Relaxed structures from a DFT study of a regular Al-O bond near the interface of amorphous Al2O3 on amorphous InGaZn4O7

They can include metastable forms and reference structures, such as a clean host or a free molecule. Learned potentials proposed many of the starting structures, and made any amorphous part.

A reaction's end (Al52FGa11HIn11O155Zn44), relaxed in HSE06:
275
Lattice="11 0 0 0 11 0 0 0 25.5228" pbc="T T T"
Al 3.639 1.354 0.014
Zn 3.572 4.405 0.031
O 8.568 7.698 0.144
Zn 0.572 1.343 0.21
O 5.525 3.93 0.163
Al 10.685 4.57 0.317
Zn 2.151 6.933 0.368
Zn 10.5 7.905 0.388
Zn 5.252 8.636 0.377
O 7.232 9.762 0.504
Ga 6.576 0.441 0.565
In 7.569 5.806 0.638
O 3.094 8.863 0.734
H 3.563 9.531 1.293
Zn 8.601 2.271 1.387
O 2.993 5.63 1.424
O 6.041 7.175 1.43
O 3.963 1.881 1.679
F 4.935 10.078 1.698
O 10.43 1.557 1.827
O 7.784 4.005 2.041
O 6.868 1.379 2.128
O 10.87 4.472 2.102
O 0.809 7.545 2.087
In 7.75 8.478 2.098
In 5.73 3.216 2.242
Zn 4.446 6.563 2.378
Zn 1.367 5.663 2.593
O 8.695 6.63 2.61
Zn 10.74 10.914 2.838
Zn 2.064 8.815 2.947
O 9.538 9.383 2.947
O 1.697 10.708 2.927
Ga 3.074 0.955 3.034
Zn 0.346 2.785 3.145
O 4.884 4.907 3.286
Zn 10.374 7.637 3.501
In 8.946 4.816 3.633
O 3.737 7.929 3.626
O 6.953 9.572 3.653
O 2.191 2.454 3.782
Zn 6.294 0.673 3.868
O 4.381 0.117 3.987
O 5.556 2.603 4.366
Zn 5.183 9.086 4.369
O 1.981 5.437 4.455
In 3.493 3.836 4.605
Ga 8.615 9.999 4.586
O 10.213 3.382 4.675
O 10.259 0.155 4.81
Zn 5.756 5.747 4.818
O 0.964 8.39 4.799
O 10.006 6.271 5.05
Zn 2.643 7.239 5.13
O 7.587 5.033 5.269
O 7.657 0.417 5.369
Zn 0.892 10.3 5.44
O 6.342 7.375 5.58
In 0.408 4.784 5.742
O 8.946 8.591 5.728
Zn 4.228 0.531 5.832
Zn 9.4 1.542 5.942
Ga 8.103 6.859 5.913
O 4.637 4.67 6.078
In 6.458 3.256 6.188
O 5.035 9.744 6.215
O 2.384 0.224 6.282
In 10.741 7.86 6.552
O 1.813 3.575 6.711
O 3.244 7.711 6.877
Zn 6.609 10.792 6.908
O 5.397 1.484 7.072
Zn 1.513 1.673 7.099
O 8.196 2.487 7.139
Zn 5.353 8.121 7.21
O 0.581 6.134 7.429
O 0.705 9.455 7.408
Zn 2.831 9.578 7.45
O 10.687 1.451 7.616
O 8.753 6.915 7.723
Zn 4.685 5.135 7.968
O 6.254 4.055 8.195
Zn 2.323 6.778 8.265
O 6.771 9.638 8.443
O 5.609 6.763 8.546
Zn 4.241 1.199 8.624
Zn 9.701 2.857 8.557
Ga 1.977 3.849 8.558
Zn 0.043 10.799 8.646
Zn 6.986 2.368 8.795
O 2.564 2.134 8.932
Zn 7.31 5.631 8.852
O 3.849 10.312 8.947
Zn 10.254 5.72 8.969
O 3.131 5.127 9.139
In 8.337 8.511 9.137
O 0.398 4.013 9.44
O 8.792 4.473 9.35
O 9.513 10.119 9.701
O 2.346 7.759 9.861
O 5.697 1.407 9.955
O 8.554 2.044 10.075
Zn 5.712 10.234 10.09
O 1.179 10.954 10.247
O 10.46 7.125 10.28
O 7.547 7.095 10.418
Zn 5.535 7.28 10.406
In 2.857 9.614 10.709
Ga 8.573 0.374 10.82
In 2.139 1.684 10.998
Ga 8.427 3.678 11.112
Ga 1.096 7.268 11.081
Zn 3.482 5.098 11.253
O 4.769 8.844 11.25
Ga 5.413 2.475 11.409
O 6.611 3.897 11.363
Zn 0.41 4.405 11.402
Zn 10.788 9.97 11.408
O 7.189 10.379 11.364
O 3.711 3.177 11.522
Zn 8.99 6.961 11.738
O 3.473 0.314 11.839
O 9.601 4.933 11.852
O 4.954 6.146 11.953
O 1.716 5.773 12.056
O 1.205 8.818 12.058
O 9.805 0.439 12.162
O 0.736 2.661 12.165
O 9.417 8.66 12.655
Zn 6.479 5.302 12.784
O 8.464 2.634 12.889
Zn 4.741 7.852 12.988
Zn 7.752 9.585 13.027
O 5.634 1.629 13.142
Ga 10.193 1.981 13.13
Al 4.12 0.537 13.433
O 8.006 6.245 13.614
Zn 0.029 8.588 13.706
Zn 9.67 5.287 13.804
O 3.015 7.539 13.884
Al 2.015 6.076 14.035
Ga 7.121 2.422 14.117
Zn 4.314 3.257 14.079
O 6.349 8.332 14.106
Zn 1.575 2.693 14.156
O 2.736 4.435 14.23
O 0.231 6.674 14.231
O 3.195 1.664 14.304
O 6.191 4.067 14.338
O 4.235 9.988 14.346
O 0.205 1.247 14.42
O 10.543 3.735 14.393
O 7.22 10.642 14.609
O 1.251 9.635 14.853
Al 7.572 7.321 14.975
Al 2.865 8.922 14.952
Al 5.8 9.767 15.257
Al 0.379 0.01 15.566
O 7.809 1.889 15.763
O 9.046 7.831 15.839
Al 8.137 0.182 15.979
O 4.352 5.694 16.005
O 1.827 6.008 15.983
O 9.724 10.424 15.953
Al 10.77 3.782 16.108
Al 2.969 4.443 16.143
Al 5.899 4.776 16.054
Al 0.196 6.71 16.053
O 4.597 3.249 16.16
O 6.822 6.374 16.229
O 1.502 3.264 16.258
O 5.338 0.164 16.556
O 10.105 5.424 16.577
O 3.189 8.405 16.592
O 6.373 8.902 16.698
O 7.401 4.157 16.966
Al 9.739 8.966 16.959
O 0.904 0.555 17.069
Al 4.847 1.784 17.106
O 0.336 8.187 17.064
O 9.857 2.88 17.236
Al 3.518 6.495 17.401
Al 1.627 2.01 17.532
Al 7.971 2.541 17.516
Al 8.545 5.375 17.525
O 7.747 0.011 17.718
Al 6.423 7.461 17.791
Al 1.926 8.643 17.83
O 3.293 1.534 17.934
O 3.073 4.734 17.925
Al 6.092 10.25 17.978
O 6.176 2.34 18.194
O 5.027 6.561 18.43
O 7.785 6.603 18.558
O 2.425 7.19 18.621
O 9.494 9.434 18.654
O 2.224 10.034 18.822
O 1.099 2.955 18.919
O 8.797 1.902 19.074
Al 10.201 3.08 19.088
O 9.168 4.577 19.076
O 5.989 8.82 19.069
Al 8.949 0.142 19.22
Al 3.34 0.334 19.236
O 5.098 0.134 19.322
Al 2.515 4.195 19.479
Al 5.746 3.103 19.703
O 6.457 4.696 20.039
Al 10.013 8.496 20.039
O 3.95 3.122 20.088
O 1.146 5.301 20.069
Al 8.185 5.622 20.134
Al 5.197 5.935 20.072
O 0.739 8.415 20.128
O 10.674 0.26 20.255
Al 2.042 6.962 20.33
O 9.345 6.988 20.445
Al 1.18 10.151 20.4
O 7.763 10.81 20.527
O 3.578 5.585 20.632
Al 5.051 8.642 20.559
O 2.442 0.424 20.76
Al 6.119 0.351 20.871
O 10.53 3.037 20.925
O 3.324 8.329 20.966
O 5.91 2.08 21.127
O 5.866 7.159 21.18
Al 0.576 4.358 21.41
O 9.528 9.187 21.609
O 5.3 9.982 21.646
Al 10.741 1.44 21.656
Al 4.268 2.642 21.824
O 2.194 3.77 22.032
O 8.38 5.541 22.003
O 1.848 6.649 22.133
Al 9.034 7.286 22.163
Al 8.425 10.505 22.187
O 0.962 10.073 22.341
Al 2.357 0.332 22.547
O 9.236 1.149 22.518
Al 3.292 5.338 22.499
O 3.958 1.155 22.724
Al 2.995 8.066 22.74
O 4.718 4.084 22.806
O 6.848 0.324 22.926
O 1.074 1.624 22.903
O 10.788 4.812 22.945
O 7.649 7.93 22.989
Al 5.99 7.221 23.071
O 4.228 6.828 23.152
O 10.448 7.49 23.236
Al 8.952 4.572 23.322
Al 10.617 9.305 23.312
O 7.553 3.373 23.387
Al 5.082 10.579 23.361
O 3.26 9.848 23.456
Al 7.886 1.646 23.559
Al 0.82 6.347 23.626
Al 1.656 3.262 23.755
O 8.994 9.954 23.835
Al 6.047 4.217 23.987
O 2.28 5.096 24.076
O 5.779 8.884 24.084
O 6.55 5.877 24.188
O 1.959 7.862 24.227
Al 7.769 8.888 24.521
O 3.029 2.747 24.748
Al 2.065 9.593 24.918
O 5.083 0.493 24.987
O 0.273 9.528 25.034
O 0.407 3.158 25.084
O 9.076 4.718 25.104
O 7.938 1.467 25.279
O 2.185 0.327 25.445
O 0.323 6.143 25.387

A reaction's end (Al52FGa11HIn11O155Zn44), relaxed in HSE06:
275
Lattice="11 0 0 0 11 0 0 0 25.5228" pbc="T T T"
Zn 3.509 4.489 0.076
Zn 0.692 1.395 0.169
O 8.49 7.678 0.213
O 5.535 4.305 0.366
Al 10.619 4.642 0.371
Zn 2.147 7.041 0.426
Zn 5.067 8.588 0.398
Ga 6.864 0.547 0.492
In 7.346 5.727 0.543
Zn 10.471 7.9 0.483
O 6.974 9.757 0.516
O 3.191 8.865 0.732
O 4.134 1.708 1.389
Zn 8.756 2.381 1.434
O 6.014 7.204 1.45
O 2.939 5.678 1.47
O 10.548 1.613 1.822
O 6.964 1.427 2.073
O 7.824 4.051 2.058
O 0.858 7.645 2.108
In 7.748 8.444 2.109
In 5.743 3.226 2.233
O 10.821 4.546 2.16
Zn 4.433 6.534 2.398
Zn 1.324 5.756 2.632
Zn 2.357 8.958 2.595
O 1.752 10.784 2.672
Ga 3.155 0.989 2.787
O 8.797 6.784 2.848
Zn 10.815 10.942 2.798
O 9.518 9.5 2.869
Zn 0.417 2.824 3.143
O 4.885 4.905 3.317
O 2.316 2.5 3.592
In 9.003 4.865 3.643
Zn 10.431 7.786 3.553
O 3.771 7.956 3.608
O 6.933 9.608 3.594
O 4.412 0.066 3.762
Zn 6.329 0.66 3.797
O 5.585 2.556 4.303
Zn 5.27 8.979 4.408
O 1.964 5.465 4.478
Ga 8.651 10.041 4.534
In 3.469 3.875 4.605
O 10.264 3.366 4.686
O 10.306 0.183 4.78
Zn 5.771 5.738 4.836
O 0.889 8.389 4.858
Zn 2.585 7.343 5.067
O 9.998 6.229 5.195
O 7.682 0.439 5.316
O 7.587 5.017 5.255
Zn 0.868 10.278 5.476
Zn 4.229 0.523 5.627
O 6.362 7.39 5.557
O 8.972 8.612 5.656
In 0.419 4.791 5.789
Zn 9.45 1.592 5.893
Ga 8.148 6.869 5.857
O 4.665 4.627 6.078
O 2.41 0.227 6.211
In 6.471 3.23 6.152
O 5.034 9.77 6.17
In 10.724 7.852 6.617
O 1.851 3.566 6.695
O 3.261 7.731 6.837
Zn 6.605 10.834 6.853
O 5.351 1.48 6.959
Zn 1.556 1.657 7.09
O 8.203 2.451 7.13
Zn 5.37 8.149 7.204
O 0.722 9.468 7.43
Zn 2.877 9.603 7.396
O 0.621 6.132 7.492
O 10.722 1.466 7.602
O 8.762 6.975 7.707
Zn 4.72 5.127 7.959
O 6.297 4.062 8.171
Zn 2.374 6.801 8.25
O 6.753 9.667 8.397
Zn 4.268 1.198 8.549
Zn 9.724 2.852 8.548
Ga 2.008 3.848 8.549
O 5.629 6.774 8.526
Zn 0.051 10.816 8.647
Zn 7.022 2.39 8.792
Zn 7.35 5.648 8.813
O 2.594 2.128 8.917
O 3.86 10.319 8.925
Zn 10.305 5.707 8.999
O 3.166 5.124 9.13
In 8.308 8.543 9.117
O 8.824 4.476 9.336
O 0.439 3.987 9.46
O 9.516 10.124 9.693
O 5.71 1.422 9.914
O 2.394 7.736 9.877
O 8.58 2.05 10.08
Zn 5.709 10.25 10.069
O 10.497 7.11 10.304
O 1.184 10.958 10.251
O 7.565 7.103 10.399
Zn 5.55 7.277 10.395
In 2.867 9.618 10.684
Ga 8.583 0.375 10.818
In 2.155 1.69 10.983
Ga 8.443 3.682 11.109
Ga 1.134 7.258 11.09
Zn 3.501 5.101 11.235
O 4.782 8.846 11.235
O 7.195 10.375 11.344
Ga 5.424 2.467 11.392
O 6.626 3.891 11.361
Zn 0.432 4.397 11.421
Zn 10.798 9.959 11.403
O 3.726 3.179 11.525
Zn 9.007 6.959 11.719
O 3.494 0.317 11.814
O 9.615 4.926 11.856
O 4.969 6.146 11.947
O 1.74 5.765 12.079
O 1.222 8.815 12.056
O 9.807 0.423 12.166
O 0.744 2.644 12.174
O 9.42 8.649 12.655
Zn 6.486 5.292 12.788
O 8.467 2.627 12.905
Zn 4.733 7.854 12.973
Zn 7.752 9.577 13.015
O 5.642 1.617 13.128
Ga 10.194 1.967 13.129
Al 4.123 0.535 13.415
O 8.012 6.236 13.621
Zn 0.034 8.567 13.697
Zn 9.68 5.292 13.811
O 3.027 7.537 13.911
Ga 7.117 2.406 14.126
Zn 4.309 3.251 14.07
Al 2.031 6.073 14.057
O 6.348 8.322 14.093
Zn 1.566 2.688 14.162
O 3.19 1.662 14.281
O 6.18 4.052 14.342
O 2.732 4.428 14.26
O 0.249 6.668 14.27
O 4.228 9.988 14.333
O 0.183 1.254 14.445
O 10.554 3.743 14.401
O 7.224 10.623 14.613
O 1.236 9.629 14.835
Al 7.565 7.313 14.978
Al 2.856 8.934 14.962
Al 5.79 9.754 15.237
Al 0.366 10.993 15.563
O 7.774 1.87 15.791
O 9.01 7.843 15.872
Al 8.118 0.166 15.998
O 4.351 5.678 16.027
O 1.857 6.02 16.029
O 9.714 10.428 15.98
Al 10.761 3.767 16.119
Al 5.889 4.753 16.061
Al 0.219 6.705 16.096
O 4.591 3.224 16.178
Al 2.979 4.412 16.163
O 6.828 6.347 16.231
O 1.495 3.246 16.275
O 5.334 0.158 16.547
O 10.107 5.419 16.594
O 3.162 8.457 16.619
O 6.303 8.864 16.682
O 7.375 4.129 16.983
Al 9.729 8.968 16.982
O 0.943 0.501 17.059
Al 4.837 1.763 17.137
O 0.33 8.2 17.089
O 9.841 2.859 17.239
Al 3.466 6.489 17.396
Al 1.62 1.975 17.534
Al 7.945 2.525 17.545
Al 8.526 5.352 17.523
O 7.72 10.957 17.737
Al 6.404 7.428 17.785
O 3.065 4.714 17.941
Al 1.916 8.697 17.873
Al 6.057 10.206 17.948
O 3.282 1.516 17.969
O 6.154 2.299 18.263
O 4.987 6.567 18.44
O 7.741 6.55 18.573
O 2.379 7.197 18.617
O 9.502 9.431 18.686
O 1.082 2.911 18.926
O 2.202 10.063 18.93
O 8.792 1.86 19.079
Al 10.189 3.053 19.089
O 9.152 4.546 19.069
O 6.03 8.797 19.068
O 5.056 0.075 19.3
Al 8.929 0.108 19.253
Al 3.305 0.373 19.332
Al 2.495 4.163 19.482
Al 5.685 3.024 19.794
Al 5.182 5.86 20.045
O 3.878 3.036 20.111
O 6.425 4.609 20.063
O 1.126 5.262 20.07
Al 8.19 5.598 20.136
Al 10.037 8.502 20.07
O 0.758 8.418 20.216
O 10.699 0.234 20.303
Al 2.031 6.932 20.326
O 9.347 6.989 20.418
Al 5.073 8.549 20.524
Al 1.21 10.154 20.531
O 3.566 5.514 20.615
O 7.744 10.804 20.587
Al 6.071 0.284 20.78
O 2.514 0.417 20.945
O 10.495 3.018 20.922
O 3.361 8.255 20.942
O 5.892 7.072 21.145
O 5.751 1.947 21.217
Al 0.561 4.321 21.414
O 9.515 9.155 21.644
O 5.371 9.901 21.619
Al 10.703 1.43 21.674
Al 4.046 2.61 21.887
O 2.201 3.712 22.047
O 8.45 5.502 21.972
O 1.846 6.606 22.113
Al 9.06 7.26 22.151
Al 8.399 10.423 22.249
O 9.207 1.046 22.51
Al 3.29 5.286 22.503
O 0.938 10.082 22.461
Al 3.013 7.981 22.713
Al 2.256 0.349 22.812
O 4.656 4.013 22.84
O 0.965 1.692 22.942
O 10.827 4.737 22.987
Al 6.021 7.035 23.02
O 7.653 7.84 22.994
O 3.847 1.223 23.06
O 4.242 6.745 23.119
O 6.83 0.202 23.172
O 10.452 7.453 23.245
Al 5.132 10.207 23.342
O 7.631 3.299 23.394
Al 8.919 4.567 23.356
Al 10.619 9.259 23.417
O 3.349 9.698 23.387
Al 7.968 1.598 23.612
Al 0.841 6.351 23.656
H 5.636 1.637 23.812
Al 1.499 3.371 23.799
O 8.966 9.856 23.91
O 6.579 5.666 24.041
Al 5.988 3.959 24.067
O 2.242 5.127 24.066
O 5.788 8.666 24.103
O 1.959 7.829 24.187
Al 7.694 8.798 24.543
O 5.632 2.138 24.641
O 2.823 2.868 24.89
Al 2.137 9.527 24.92
O 2.218 0.352 24.986
Al 3.783 1.459 25.112
O 0.279 3.21 25.139
O 9.028 4.799 25.128
O 0.317 9.467 25.114
F 4.879 10.912 25.072
O 8.308 1.408 25.306
O 0.318 6.177 25.427
